Relaxed structures from a DFT study of Sb on In's site beside a vacancy of Se in free-standing monolayer InSe

They can include metastable forms and reference structures, such as a clean host or a free molecule. Learned potentials proposed many of the starting structures, and made any amorphous part.

A slab (In71SbSe71, charge +2), relaxed in r2SCAN+rVV10:
143
Lattice="24.0428 0 0 -12.0214 20.8217 0 0 0 21" pbc="T T F"
Se -0.001 2.22 7.839
Se 4.056 2.313 7.789
Se 19.983 2.313 7.785
Se -2.006 5.815 7.835
Se 2.006 5.816 7.837
Se 12.021 16.146 7.757
Se -7.982 16.16 7.809
Se 7.98 16.159 7.81
Se -9.993 19.638 7.811
Se -5.978 19.65 7.818
Se 5.975 19.648 7.816
Se 9.991 19.639 7.809
Se 8.026 2.314 7.885
Se 12.02 2.313 7.89
Se 16.014 2.313 7.882
Se 6.019 5.792 7.884
Se 10.02 5.783 7.896
Se 14.021 5.782 7.895
Se 18.022 5.792 7.881
Se 8.011 9.248 7.889
Se 12.02 9.244 7.888
Se 16.029 9.248 7.886
Se -4.007 9.253 7.888
Se -0.001 9.266 7.871
Se 4.005 9.253 7.89
Se -6 12.708 7.874
Se -2 12.72 7.877
Se 1.998 12.72 7.878
Se 5.998 12.708 7.874
Se 10.008 12.702 7.861
Se 14.033 12.703 7.862
Se -3.991 16.182 7.861
Se -0.001 16.188 7.874
Se 3.989 16.182 7.86
Se -1.995 19.661 7.876
Se 1.992 19.661 7.876
In 2.016 3.457 8.94
In 22.022 3.456 8.938
In 10.012 17.277 9.021
In 14.029 17.276 9.023
In -7.969 20.814 9.048
In 7.965 20.815 9.045
In 6.035 3.48 9.136
In 18.005 3.48 9.134
In 20.017 6.95 9.148
In -0.001 6.965 9.123
In 8.006 13.861 9.133
In 12.02 13.856 9.11
In 16.036 13.862 9.132
In -5.999 17.335 9.107
In 5.997 17.335 9.107
In 12.02 20.672 9.063
In -3.995 20.811 9.141
In 3.992 20.811 9.138
In 12.02 -0.001 9.164
In 10.029 3.475 9.172
In 14.011 3.474 9.17
In 8.03 6.947 9.173
In 12.021 6.942 9.177
In 16.011 6.948 9.171
In 4.026 6.95 9.152
In -2.005 10.421 9.159
In 2.003 10.42 9.16
In 6.016 10.409 9.167
In 10.019 10.4 9.162
In 14.022 10.4 9.161
In 18.025 10.408 9.165
In -4.003 13.875 9.151
In -0.001 13.881 9.158
In 4.001 13.876 9.152
In -1.998 17.344 9.151
In 1.996 17.344 9.151
In 2.311 3.638 11.717
In 21.728 3.637 11.715
In 4.062 0.045 11.823
In 19.976 0.046 11.82
In 10.057 17.296 11.796
In 13.985 17.293 11.797
Sb -0.002 0.357 11.891
In 6.052 3.493 11.933
In 17.987 3.492 11.93
In -0.001 6.96 11.904
In 4.037 6.968 11.947
In 20.005 6.967 11.943
In -2.003 10.424 11.945
In 2 10.423 11.946
In 10.02 10.411 11.949
In 14.02 10.411 11.948
In -4.011 13.886 11.937
In -0.002 13.886 11.945
In 4.008 13.886 11.938
In 8.023 13.893 11.922
In 12.019 13.867 11.902
In 16.018 13.893 11.922
In -2.005 17.349 11.937
In 2.003 17.349 11.937
In 6.015 17.35 11.893
In -6.018 17.351 11.893
In -4.011 20.813 11.929
In 4.007 20.812 11.927
In 12.02 -0.001 11.951
In 10.028 3.475 11.959
In 14.012 3.475 11.957
In 12.02 6.945 11.965
In 8.031 6.953 11.96
In 16.01 6.954 11.958
In 6.023 10.424 11.954
In 18.018 10.422 11.953
Se -10.138 19.752 12.966
Se 10.132 19.753 12.966
Se 3.968 2.31 13.194
Se 8 2.302 13.218
Se 12.02 2.307 13.239
Se 16.04 2.302 13.216
Se 20.071 2.31 13.192
Se -1.978 5.732 13.193
Se 1.976 5.734 13.196
Se 6.008 5.781 13.23
Se 10.016 5.782 13.243
Se 14.026 5.781 13.241
Se 18.034 5.781 13.226
Se -0.002 9.233 13.217
Se -4.003 9.253 13.226
Se 4.001 9.255 13.229
Se 8.015 9.261 13.237
Se 12.021 9.262 13.234
Se 16.025 9.261 13.236
Se -6.026 12.746 13.215
Se -2.009 12.729 13.224
Se 2.006 12.729 13.224
Se 6.023 12.747 13.216
Se 10.022 12.743 13.202
Se 14.018 12.744 13.201
Se -4.033 16.211 13.201
Se -0.001 16.2 13.221
Se 4.031 16.211 13.201
Se 12.02 16.217 13.161
Se -8.063 16.254 13.16
Se 8.062 16.255 13.159
Se -6.069 19.673 13.18
Se -2.02 19.665 13.218
Se 2.017 19.665 13.217
Se 6.066 19.673 13.178

A slab (In71SbSe71), relaxed in r2SCAN+rVV10:
143
Lattice="24.0428 0 0 -12.0214 20.8217 0 0 0 21" pbc="T T F"
Se 4.145 2.293 7.681
Se 0.079 2.398 7.707
Se 2.045 5.914 7.654
Se 8.101 2.306 7.845
Se 6.059 5.82 7.826
Se 12.073 2.308 7.901
Se 16.06 2.299 7.944
Se -2.021 5.796 7.878
Se 10.061 5.801 7.886
Se 14.05 5.789 7.928
Se 18.035 5.776 7.931
Se -4.024 9.257 7.931
Se -0.01 9.283 7.857
Se 4.035 9.3 7.869
Se 8.044 9.293 7.895
Se 12.042 9.282 7.934
Se 16.032 9.27 7.949
Se -2.018 12.728 7.919
Se 2.004 12.739 7.906
Se 6.027 12.754 7.932
Se -4.015 16.193 7.92
Se 0.002 16.189 7.925
Se -5.977 19.66 7.864
Se -1.975 19.653 7.906
Se 2.027 19.654 7.935
Se 20.034 2.256 7.955
Se -6.036 12.747 7.962
Se 10.029 12.764 7.959
Se 14.02 12.759 7.965
Se -8.05 16.24 7.96
Se 4.021 16.2 7.955
Se 8.037 16.242 7.992
Se 11.985 16.238 7.966
Se -10.024 19.739 7.969
Se 6.045 19.658 7.982
Se 10.076 19.722 8.153
In 2.172 3.59 8.881
In -1.927 3.443 9.036
In 8.038 0.006 9.15
In 4.08 0.072 9.121
In 6.07 3.48 9.05
In 0.053 6.94 9.065
In 4.019 6.954 9.078
In 8.047 6.965 9.14
In 2.007 10.411 9.148
In 12.041 -0.001 9.189
In 0.073 0.213 9.188
In 10.068 3.482 9.154
In 14.055 3.471 9.2
In 18.052 3.469 9.216
In -4.008 6.941 9.199
In 16.041 6.949 9.213
In 12.044 6.959 9.191
In -6.012 10.427 9.227
In -2.001 10.408 9.18
In 6.03 10.428 9.179
In 10.032 10.438 9.205
In 14.032 10.437 9.226
In -8.029 13.925 9.242
In -4.008 13.889 9.21
In -0.003 13.873 9.193
In 4.005 13.878 9.208
In 8.016 13.911 9.235
In 12.022 13.925 9.244
In -2.004 17.346 9.193
In 2.002 17.342 9.214
In -6.006 17.377 9.19
In 13.983 17.407 9.214
In 4.024 20.806 9.228
In 6.011 17.351 9.268
In 20.006 -0.001 9.362
In 10.022 17.346 9.364
In 2.142 3.254 11.634
In 6.09 3.486 11.837
In 0.027 6.82 11.846
In 8.005 0.007 11.939
In 4.034 0.06 11.907
Sb 0.183 1.103 11.886
In 21.976 3.219 11.861
In 10.059 3.479 11.938
In 3.962 6.83 11.868
In 8.035 6.958 11.923
In 1.985 10.346 11.932
In 18.03 3.446 12.001
In 14.041 3.467 11.984
In 16.043 6.944 11.999
In 20.06 6.862 11.983
In 12.037 6.956 11.976
In -6.005 10.411 12.014
In -1.995 10.358 11.963
In 5.99 10.361 11.963
In 10.023 10.43 11.99
In 14.033 10.438 12.011
In -0.016 13.845 11.979
In 3.979 13.835 11.992
In -4.014 13.874 11.994
In 7.983 13.871 12.02
In 12.014 13.937 12.032
In -8.055 13.964 12.03
In -2.027 17.338 11.978
In 1.976 17.325 11.999
In -6.035 17.377 11.972
In 13.868 17.513 11.988
In -0.011 20.815 11.973
In 3.995 20.788 12.013
In 5.978 17.318 12.056
In 9.964 17.415 12.146
In 8.028 20.707 12.144
Se -10.259 20.05 13.04
Se 4.103 2.372 13.143
Se 1.968 5.525 13.056
Se -1.93 5.57 13.115
Se 6.017 5.774 13.143
Se 8.042 2.331 13.187
Se 12.031 2.312 13.245
Se 10.021 5.789 13.219
Se 0.001 9.116 13.177
Se 3.973 9.138 13.177
Se -3.987 9.194 13.248
Se 8.016 9.245 13.238
Se 1.972 12.646 13.24
Se -2.016 12.673 13.249
Se -8.111 16.346 13.236
Se -6.04 19.696 13.231
Se -2.032 19.664 13.234
Se 16.028 2.297 13.273
Se 20.027 2.285 13.303
Se 14.032 5.784 13.258
Se 18.043 5.764 13.273
Se 12.026 9.263 13.264
Se 16.032 9.256 13.281
Se 5.976 12.661 13.26
Se 10.014 12.735 13.279
Se -6.037 12.753 13.268
Se 14.017 12.751 13.295
Se 3.952 16.139 13.284
Se 7.958 16.144 13.34
Se -4.043 16.198 13.256
Se -0.037 16.16 13.257
Se 12.019 16.235 13.344
Se 1.965 19.645 13.267
Se 5.935 19.62 13.346
Se 10.047 19.682 13.333

A slab (In71SbSe71), relaxed in r2SCAN+rVV10:
143
Lattice="24.0428 0 0 -12.0214 20.8217 0 0 0 21" pbc="T T F"
Se 12.019 16.116 7.745
Se 3.964 2.344 7.849
Se 20.081 2.34 7.845
Se 14.037 12.674 7.845
Se -7.982 16.154 7.802
Se 7.979 16.151 7.806
Se -10.015 19.629 7.834
Se 10.016 19.627 7.841
Se -6.009 19.677 7.84
Se 6.007 19.673 7.841
Se 0.006 2.244 7.921
Se 7.983 2.334 7.932
Se 12.021 2.331 7.935
Se 16.059 2.332 7.93
Se -1.968 5.791 7.869
Se 1.971 5.794 7.866
Se 5.986 5.776 7.908
Se 10.006 5.77 7.921
Se 14.033 5.769 7.917
Se 18.056 5.773 7.898
Se 7.997 9.224 7.89
Se 12.019 9.216 7.887
Se 16.043 9.223 7.881
Se -3.99 9.257 7.876
Se 0.001 9.284 7.879
Se 3.991 9.257 7.887
Se -5.993 12.708 7.853
Se 5.991 12.706 7.863
Se 10 12.675 7.853
Se -1.999 12.752 7.87
Se 2 12.751 7.875
Se -4.001 16.213 7.864
Se 0 16.225 7.88
Se 4.001 16.211 7.873
Se -2.007 19.693 7.894
Se 2.004 19.692 7.894
In 10.022 17.274 9.017
In 14.018 17.277 9.013
In 4.002 0.027 9.078
In 20.038 0.025 9.08
In -3.964 6.934 9.146
In -5.998 10.399 9.145
In -1.999 10.436 9.149
In 14.033 10.37 9.146
In 12.021 13.832 9.091
In -4.009 13.895 9.136
In 4.008 13.894 9.146
In 8.002 13.854 9.119
In 16.037 13.853 9.109
In -6.022 17.363 9.11
In 6.022 17.362 9.116
In 12.025 20.737 9.127
In 7.995 0.005 9.165
In 12.021 0.01 9.185
In 16.046 0.003 9.163
In -1.976 3.486 9.222
In 1.983 3.494 9.231
In 5.941 3.463 9.186
In 10 3.466 9.209
In 14.043 3.465 9.207
In 18.104 3.463 9.179
In 3.962 6.934 9.155
In 7.989 6.92 9.185
In 12.021 6.914 9.187
In 16.053 6.918 9.176
In 0.002 6.969 9.171
In 1.998 10.437 9.156
In 5.998 10.399 9.158
In 10.008 10.37 9.153
In -0.001 13.908 9.152
In -2.007 17.373 9.155
In 2.005 17.374 9.158
In 10.046 17.211 11.785
In 13.991 17.22 11.781
In 16.073 0.018 11.95
In 3.969 0.083 11.856
In 20.068 0.08 11.857
In -3.963 6.955 11.93
In 3.96 6.953 11.939
In -6.004 10.415 11.929
In 6.003 10.413 11.942
In 10.008 10.367 11.937
In 14.034 10.367 11.93
In -2.011 10.47 11.934
In 2.008 10.47 11.941
In 12.022 13.814 11.879
In -4.023 13.92 11.92
In -0.002 13.927 11.937
In 4.021 13.918 11.93
In 8.01 13.861 11.905
In 16.028 13.863 11.896
In -6.05 17.386 11.895
In -2.018 17.388 11.94
In 2.013 17.388 11.943
In 6.048 17.385 11.902
In 7.964 0.019 11.951
In 12.019 0.016 11.97
Sb -0.007 0.193 12.032
In -1.481 3.546 12.008
In 1.48 3.548 12.016
In 5.808 3.467 11.977
In 9.966 3.461 11.995
In 14.077 3.461 11.993
In 18.237 3.467 11.97
In 7.978 6.911 11.97
In 12.021 6.908 11.973
In 16.065 6.91 11.961
In 0.001 7.054 11.967
Se -10.088 19.581 13.023
Se 10.079 19.574 13.022
Se 12.022 16.137 13.148
Se 3.682 2.344 13.158
Se 7.892 2.329 13.216
Se 12.022 2.326 13.244
Se 16.153 2.329 13.211
Se 20.364 2.343 13.154
Se 5.949 5.782 13.236
Se 18.094 5.782 13.229
Se -1.972 5.866 13.244
Se 7.997 9.242 13.224
Se 12.023 9.239 13.221
Se 16.047 9.241 13.213
Se -3.999 9.283 13.204
Se 3.994 9.283 13.213
Se -0.003 9.365 13.234
Se -6.017 12.741 13.194
Se 6.014 12.74 13.206
Se 10.015 12.703 13.178
Se 14.029 12.701 13.174
Se -2.019 12.788 13.207
Se 2.012 12.789 13.214
Se -8.05 16.198 13.153
Se -4.049 16.243 13.188
Se -0.003 16.243 13.213
Se 4.045 16.244 13.193
Se 8.046 16.194 13.163
Se -6.112 19.698 13.185
Se -2.037 19.697 13.225
Se 2.033 19.697 13.227
Se 6.105 19.699 13.188
Se 9.998 5.78 13.255
Se 14.047 5.781 13.25
Se 1.969 5.867 13.254

A slab (In71SbSe71, net moment 2 μB), relaxed in r2SCAN+rVV10:
143
Lattice="24.0428 0 0 -12.0214 20.8217 0 0 0 21" pbc="T T F"
Se -0.003 2.332 7.713
Se -2.024 5.849 7.726
Se 2.018 5.849 7.727
Se 4.06 2.282 7.784
Se 19.976 2.281 7.781
Se 6.025 5.795 7.831
Se 18.012 5.795 7.83
Se -4.027 9.277 7.843
Se -0.003 9.289 7.804
Se 4.021 9.276 7.843
Se 8.028 2.308 7.854
Se 12.018 2.315 7.855
Se 16.008 2.309 7.853
Se 10.021 5.793 7.859
Se 14.015 5.793 7.858
Se 8.021 9.274 7.866
Se 12.018 9.275 7.876
Se 16.015 9.275 7.865
Se -6.031 12.748 7.883
Se -2.013 12.74 7.852
Se 2.007 12.739 7.852
Se 6.025 12.747 7.881
Se 10.021 12.754 7.9
Se 14.015 12.754 7.9
Se -8.042 16.236 7.907
Se -4.022 16.203 7.881
Se -0.003 16.197 7.865
Se 4.016 16.202 7.88
Se 8.036 16.235 7.905
Se 12.019 16.227 7.893
Se -6.014 19.66 7.862
Se -2.005 19.662 7.865
Se 1.999 19.662 7.863
Se 6.009 19.66 7.86
Se -10.082 19.738 8.059
Se 10.075 19.738 8.059
In 2.025 3.508 8.927
In 22.011 3.508 8.924
In -0.003 6.954 9.031
In 12.018 0.003 9.135
In 6.016 3.477 9.1
In 10.021 3.476 9.133
In 14.016 3.476 9.132
In 18.021 3.477 9.098
In -4.012 6.947 9.086
In 4.006 6.947 9.087
In 8.017 6.954 9.127
In 12.018 6.955 9.14
In 16.02 6.954 9.126
In -2.007 10.418 9.108
In 2.001 10.418 9.108
In 6.015 10.426 9.142
In 18.021 10.426 9.142
In -4.011 13.887 9.148
In -0.003 13.881 9.132
In 4.005 13.887 9.146
In -2.006 17.351 9.145
In 2.001 17.352 9.143
In -4.011 20.818 9.137
In 4.005 20.817 9.134
In 4.055 0.03 9.184
In 19.981 0.031 9.182
In 10.016 10.431 9.156
In 14.019 10.431 9.156
In -8.023 13.914 9.172
In 8.017 13.914 9.171
In 12.018 13.919 9.18
In -6.016 17.366 9.169
In 6.011 17.366 9.167
In 10.037 17.358 9.222
In 13.999 17.358 9.224
In -0.003 0.204 9.295
In 1.971 3.293 11.729
In 22.061 3.292 11.725
In -0.003 6.867 11.812
In 12.018 -0.001 11.919
In 6.003 3.469 11.885
In 10.015 3.473 11.917
In 14.021 3.473 11.916
In 18.033 3.469 11.883
In 3.971 6.866 11.874
In 8.008 6.945 11.912
In 12.018 6.95 11.925
In 16.029 6.945 11.911
In 20.066 6.866 11.873
In -6.001 10.39 11.928
In -1.997 10.374 11.892
In 1.99 10.374 11.892
In 5.994 10.39 11.927
In 10.012 10.424 11.94
In 14.024 10.425 11.94
In -4.002 13.864 11.931
In -0.003 13.859 11.918
In 3.996 13.864 11.93
In -2.005 17.342 11.93
In 1.998 17.342 11.928
In -4.009 20.813 11.924
In 4.003 20.813 11.922
In -8.016 13.905 11.96
In 8.01 13.906 11.959
In 12.018 13.923 11.969
In -10.053 17.409 11.997
In -6.013 17.354 11.956
In 6.007 17.354 11.954
In 10.046 17.407 11.995
In -7.985 20.814 11.96
In 7.978 20.814 11.959
Sb -0.005 0.923 12.07
Se -1.953 5.604 13.056
Se 1.946 5.605 13.059
Se -0.004 9.161 13.135
Se -10.083 19.784 13.132
Se 10.074 19.781 13.132
Se 3.981 2.342 13.161
Se 8.001 2.317 13.18
Se 12.019 2.316 13.194
Se 16.036 2.317 13.177
Se 20.055 2.343 13.16
Se 5.995 5.776 13.166
Se 10.01 5.787 13.191
Se 14.027 5.787 13.191
Se 18.042 5.776 13.164
Se -3.983 9.185 13.159
Se 3.977 9.185 13.159
Se 8.006 9.249 13.202
Se 16.03 9.249 13.202
Se 12.018 9.259 13.208
Se -6.005 12.707 13.205
Se -1.998 12.68 13.187
Se 1.992 12.68 13.187
Se 5.999 12.707 13.204
Se 10.013 12.735 13.222
Se 14.023 12.734 13.223
Se -8.022 16.222 13.239
Se -4.002 16.178 13.209
Se -0.003 16.172 13.199
Se 3.996 16.178 13.207
Se 8.015 16.222 13.239
Se -5.986 19.662 13.242
Se -2.001 19.661 13.198
Se 1.995 19.661 13.197
Se 5.979 19.662 13.24
Se 12.018 16.215 13.287

A slab (In71SbSe71), relaxed in r2SCAN+rVV10:
143
Lattice="24.0428 0 0 -12.0214 20.8217 0 0 0 21" pbc="T T F"
Se 19.904 2.3 7.681
Se -0.07 2.407 7.711
Se -2.04 5.922 7.651
Se 15.946 2.313 7.842
Se 17.987 5.828 7.823
Se 7.989 2.304 7.944
Se 11.974 2.315 7.898
Se 2.025 5.801 7.875
Se 6.011 5.782 7.932
Se 9.996 5.796 7.927
Se 13.985 5.808 7.883
Se -4.031 9.307 7.867
Se 0.015 9.289 7.855
Se 4.029 9.262 7.932
Se 8.015 9.276 7.949
Se 12.005 9.29 7.933
Se 16.003 9.301 7.895
Se -1.999 12.745 7.906
Se 2.023 12.734 7.917
Se -6.023 12.761 7.934
Se 0.004 16.195 7.923
Se 4.022 16.2 7.919
Se -2.022 19.66 7.934
Se 1.981 19.66 7.903
Se 5.985 19.667 7.865
Se 4.017 2.261 7.95
Se 6.042 12.753 7.963
Se 10.028 12.766 7.968
Se 14.019 12.772 7.962
Se -8.032 16.248 7.996
Se -4.016 16.206 7.956
Se 8.057 16.247 7.963
Se 12.063 16.245 7.971
Se -6.04 19.663 7.985
Se 10.031 19.747 7.971
Se -10.066 19.727 8.158
In 21.876 3.6 8.88
In 1.939 3.451 9.04
In 17.978 3.488 9.048
In 16.01 0.013 9.147
In 19.97 0.081 9.122
In -0.048 6.946 9.063
In -4.016 6.962 9.075
In 15.999 6.972 9.138
In -2.002 10.417 9.147
In 12.008 0.007 9.186
In -0.063 0.22 9.184
In 5.995 3.474 9.215
In 9.993 3.477 9.198
In 13.979 3.489 9.151
In 4.01 6.946 9.2
In 8.005 6.955 9.212
In 12.002 6.965 9.189
In -6.025 10.435 9.179
In 2.005 10.415 9.179
In 6.017 10.432 9.227
In 10.014 10.443 9.226
In 14.015 10.444 9.206
In -8.01 13.917 9.239
In -3.999 13.884 9.209
In 0.009 13.88 9.192
In 4.013 13.895 9.209
In 8.034 13.931 9.244
In 12.026 13.932 9.248
In -1.997 17.348 9.214
In 2.009 17.353 9.19
In 6.011 17.385 9.19
In 10.065 17.416 9.216
In -4.018 20.813 9.229
In -6.004 17.356 9.272
In 4.045 0.008 9.365
In -10.015 17.351 9.369
In 21.898 3.267 11.632
In 17.955 3.495 11.834
In -0.022 6.825 11.844
In 16.042 0.014 11.936
In 20.012 0.069 11.908
Sb -0.187 1.115 11.882
In 2.067 3.216 11.861
In 13.987 3.486 11.934
In 20.082 6.839 11.865
In 16.011 6.965 11.921
In -1.98 10.351 11.931
In 12.037 0.001 11.971
In 6.016 3.452 12.001
In 10.006 3.473 11.982
In 3.981 6.863 11.984
In 8.002 6.95 11.998
In 12.008 6.962 11.974
In -5.985 10.368 11.963
In 1.999 10.365 11.962
In 6.009 10.415 12.015
In 10.013 10.444 12.012
In 14.024 10.436 11.991
In -3.973 13.841 11.993
In -7.979 13.879 12.024
In 0.022 13.851 11.977
In 4.019 13.88 11.993
In 12.034 13.943 12.036
In 8.06 13.969 12.032
In -1.97 17.331 11.998
In 2.032 17.345 11.975
In 6.04 17.384 11.972
In 10.181 17.519 11.991
In -3.992 20.794 12.014
In -5.971 17.323 12.06
In -8.025 20.714 12.146
In -9.956 17.421 12.15
Se 10.266 20.058 13.04
Se 19.941 2.38 13.142
Se -1.967 5.536 13.056
Se 1.93 5.571 13.114
Se 18.028 5.782 13.142
Se 12.017 2.318 13.243
Se 16.005 2.338 13.184
Se 14.025 5.795 13.217
Se -3.969 9.146 13.177
Se 0.004 9.121 13.176
Se 3.989 9.198 13.246
Se 16.031 9.251 13.238
Se -1.966 12.651 13.239
Se 2.021 12.679 13.248
Se 8.115 16.353 13.237
Se 2.037 19.671 13.231
Se 6.043 19.704 13.23
Se 4.021 2.291 13.307
Se 8.019 2.304 13.273
Se 6.002 5.77 13.272
Se 10.014 5.79 13.257
Se 8.014 9.262 13.282
Se 12.021 9.269 13.264
Se -5.97 12.667 13.261
Se 14.033 12.74 13.282
Se 6.04 12.758 13.268
Se 10.03 12.756 13.297
Se -3.945 16.144 13.287
Se -7.951 16.151 13.347
Se 0.044 16.166 13.256
Se 4.048 16.205 13.254
Se 12.03 16.241 13.349
Se -5.929 19.625 13.348
Se -10.045 19.691 13.332
Se -1.959 19.651 13.266

A slab (In71SbSe71), relaxed in r2SCAN+rVV10:
143
Lattice="24.0428 0 0 -12.0214 20.8217 0 0 0 21" pbc="T T F"
Se 4.142 2.289 7.683
Se 0.078 2.395 7.706
Se 2.04 5.913 7.652
Se 8.098 2.302 7.849
Se 6.055 5.818 7.829
Se 12.069 2.306 7.906
Se 16.055 2.296 7.946
Se -2.026 5.796 7.879
Se 10.057 5.798 7.891
Se 14.045 5.787 7.933
Se 18.029 5.775 7.933
Se -4.03 9.256 7.935
Se -0.014 9.282 7.859
Se 4.031 9.297 7.871
Se 8.04 9.291 7.899
Se 12.037 9.28 7.939
Se -2.023 12.726 7.925
Se 1.999 12.737 7.91
Se 6.022 12.751 7.934
Se -4.02 16.191 7.928
Se -0.004 16.187 7.93
Se -1.979 19.65 7.911
Se -5.98 19.657 7.87
Se 2.022 19.651 7.938
Se 20.029 2.253 7.96
Se 16.027 9.268 7.956
Se -6.041 12.745 7.97
Se 10.024 12.761 7.963
Se 14.016 12.756 7.972
Se -8.055 16.237 7.968
Se 4.016 16.197 7.957
Se 8.033 16.239 7.995
Se 11.98 16.235 7.971
Se -10.027 19.735 7.968
Se 6.041 19.655 7.983
Se 10.072 19.719 8.151
In 2.17 3.59 8.882
In -1.927 3.44 9.031
In 4.075 0.069 9.124
In 6.066 3.477 9.053
In 0.05 6.939 9.065
In 4.014 6.951 9.079
In 8.042 6.962 9.144
In 8.034 0.004 9.155
In 0.071 0.209 9.188
In 10.064 3.479 9.159
In 14.051 3.468 9.204
In 18.046 3.468 9.217
In 16.036 6.947 9.218
In 20.029 6.94 9.201
In 12.039 6.956 9.197
In -6.016 10.424 9.234
In -2.005 10.406 9.184
In 2.003 10.409 9.151
In 6.025 10.426 9.182
In 10.027 10.435 9.21
In 14.027 10.435 9.233
In -4.013 13.887 9.218
In -0.008 13.871 9.198
In 4.001 13.875 9.21
In 8.011 13.908 9.237
In 12.016 13.922 9.249
In -2.009 17.344 9.199
In 1.998 17.34 9.217
In -6.011 17.375 9.197
In 13.978 17.406 9.217
In 0.015 20.818 9.193
In 4.02 20.803 9.229
In -8.034 13.922 9.25
In 6.006 17.348 9.269
In 10.017 17.346 9.368
In 7.983 20.815 9.364
In 2.133 3.246 11.634
In 6.084 3.483 11.839
In 0.023 6.819 11.846
In 8 0.005 11.944
In 4.03 0.058 11.91
Sb 0.171 1.098 11.886
In 21.97 3.226 11.855
In 10.054 3.476 11.942
In 3.955 6.824 11.869
In 8.03 6.955 11.927
In 1.98 10.344 11.935
In 18.024 3.445 12.002
In 14.037 3.464 11.988
In 16.038 6.941 12.004
In 20.052 6.863 11.985
In 12.032 6.953 11.982
In -6.01 10.41 12.021
In -2 10.356 11.968
In 5.984 10.357 11.966
In 10.018 10.427 11.995
In 14.028 10.435 12.018
In -0.021 13.843 11.984
In 3.974 13.833 11.995
In -4.019 13.872 12.001
In 7.978 13.866 12.022
In 12.009 13.933 12.037
In -8.061 13.961 12.038
In -2.032 17.336 11.984
In 1.971 17.322 12.002
In -6.04 17.375 11.979
In 13.864 17.51 11.991
In -0.016 20.812 11.978
In 3.99 20.786 12.014
In 5.972 17.315 12.057
In 8.025 20.702 12.146
In 9.957 17.411 12.15
Se -10.265 20.048 13.04
Se 4.096 2.37 13.144
Se 1.962 5.518 13.056
Se -1.936 5.572 13.115
Se 6.012 5.771 13.146
Se 8.036 2.328 13.191
Se 12.027 2.309 13.249
Se 10.015 5.786 13.224
Se -0.003 9.113 13.181
Se 3.967 9.133 13.179
Se 8.01 9.241 13.242
Se 1.968 12.643 13.243
Se -8.117 16.344 13.243
Se -6.045 19.694 13.236
Se -2.036 19.662 13.239
Se 16.025 2.294 13.276
Se 20.025 2.283 13.3
Se 14.027 5.781 13.263
Se 18.038 5.761 13.278
Se -3.991 9.192 13.253
Se 12.02 9.26 13.27
Se 16.027 9.253 13.287
Se -2.02 12.67 13.255
Se 5.97 12.657 13.263
Se 10.009 12.732 13.284
Se 14.011 12.748 13.303
Se -6.042 12.75 13.275
Se 3.948 16.136 13.287
Se 7.95 16.139 13.342
Se -4.048 16.196 13.263
Se -0.042 16.158 13.262
Se 12.013 16.231 13.348
Se 1.962 19.642 13.27
Se 5.93 19.617 13.347
Se 10.039 19.675 13.341
